Relaxed point defects in NiGe2 (Fm-3m)

Each is one defect in a periodic cell, named by the atoms that it adds and removes. Nearby atoms may have rearranged, and its site needn't be the most stable one. Unless it was free, the lattice is the bulk crystal's, which may come from another functional.

P in place of one Ni atom (Ge32Ni15P), relaxed in r2SCAN:
48
Lattice="-5.6819 5.6819 -5.6819 5.6819 5.6819 -5.6819 5.6819 -5.6819 -5.6819" pbc="T T T"
Ge 4.187 4.184 -15.544
Ni 5.686 2.84 -14.199
Ni 2.842 5.684 -14.199
Ge 1.505 1.503 -12.862
Ge 4.286 1.422 -12.781
Ge 7.088 1.423 -12.782
Ge 1.425 4.284 -12.782
Ge 4.268 4.266 -12.762
Ge 1.425 7.086 -12.782
P 0.005 0.003 -11.362
Ni 5.689 0.004 -11.361
Ni 2.85 2.848 -11.362
Ni 0.006 5.686 -11.361
Ge 4.268 4.265 -9.962
Ge 1.505 -1.497 -9.862
Ge 4.286 -1.416 -9.943
Ge 7.088 -1.417 -9.942
Ge 4.286 1.423 -9.942
Ge 7.088 1.423 -9.942
Ge -1.495 1.502 -9.862
Ge 1.506 1.503 -9.861
Ge -1.414 4.284 -9.943
Ge 1.425 4.284 -9.942
Ge -1.415 7.085 -9.942
Ge 1.426 7.086 -9.941
Ni 5.686 -2.834 -8.525
Ni 2.85 0.002 -8.517
Ni 0.004 2.848 -8.517
Ni 5.686 2.84 -8.525
Ni -2.832 5.684 -8.525
Ni 2.842 5.684 -8.525
Ge 4.187 -4.179 -7.18
Ge -4.177 4.184 -7.181
Ge 4.187 4.184 -7.18
Ge 1.425 -1.417 -7.081
Ge 4.268 -1.398 -7.099
Ge -1.414 1.422 -7.081
Ge 1.425 1.423 -7.081
Ge 4.268 1.403 -7.099
Ge -1.396 4.266 -7.099
Ge 1.405 4.265 -7.1
Ni 2.842 -2.834 -5.68
Ni 0.007 0.004 -5.679
Ni -2.832 2.84 -5.68
Ni 2.842 2.84 -5.68
Ge 1.425 -1.417 -4.279
Ge -1.415 1.423 -4.28
Ge 1.426 1.423 -4.279

P in place of one Ge atom (Ge31Ni16P), relaxed in r2SCAN:
48
Lattice="-5.6819 5.6819 -5.6819 5.6819 5.6819 -5.6819 5.6819 -5.6819 -5.6819" pbc="T T T"
Ge 4.273 4.273 -15.614
Ni 5.668 2.835 -14.19
Ni 2.835 5.668 -14.19
Ge 4.223 4.223 -12.746
Ni 5.668 5.668 -11.358
Ni 0.068 0.068 -11.296
Ni 2.773 2.773 -11.296
P 1.42 1.42 -9.943
Ge 4.282 1.42 -9.943
Ge 7.102 1.42 -9.943
Ge 9.923 1.42 -9.943
Ge 4.25 4.25 -9.932
Ge 1.42 4.282 -9.943
Ge 1.42 7.102 -9.943
Ge 1.42 9.923 -9.943
Ni 2.773 0.068 -8.59
Ni 0.068 2.773 -8.59
Ni 5.668 -2.827 -8.528
Ni 5.688 2.855 -8.509
Ni -2.827 5.668 -8.528
Ni 2.855 5.688 -8.509
Ge 4.273 -4.25 -7.091
Ge 1.409 -1.409 -7.114
Ge 4.223 -1.382 -7.141
Ge 7.091 -1.432 -7.091
Ge -1.409 1.409 -7.114
Ge 1.42 1.42 -7.082
Ge 4.25 1.432 -7.114
Ge 7.102 1.42 -7.102
Ge -1.382 4.223 -7.141
Ge 1.432 4.25 -7.114
Ge -4.25 4.273 -7.091
Ge 4.3 4.3 -7.064
Ge -1.432 7.091 -7.091
Ge 1.42 7.102 -7.102
Ni 2.835 -2.827 -5.696
Ni 5.668 0.006 -5.696
Ni -2.827 2.835 -5.696
Ni 2.855 2.855 -5.676
Ni 0.006 5.668 -5.696
Ge 1.42 -1.42 -4.261
Ge 4.273 -1.432 -4.272
Ge -1.42 1.42 -4.261
Ge 1.42 1.42 -4.261
Ge 4.261 1.42 -4.261
Ge -1.432 4.273 -4.272
Ge 1.42 4.261 -4.261
Ge 1.42 1.42 -1.441
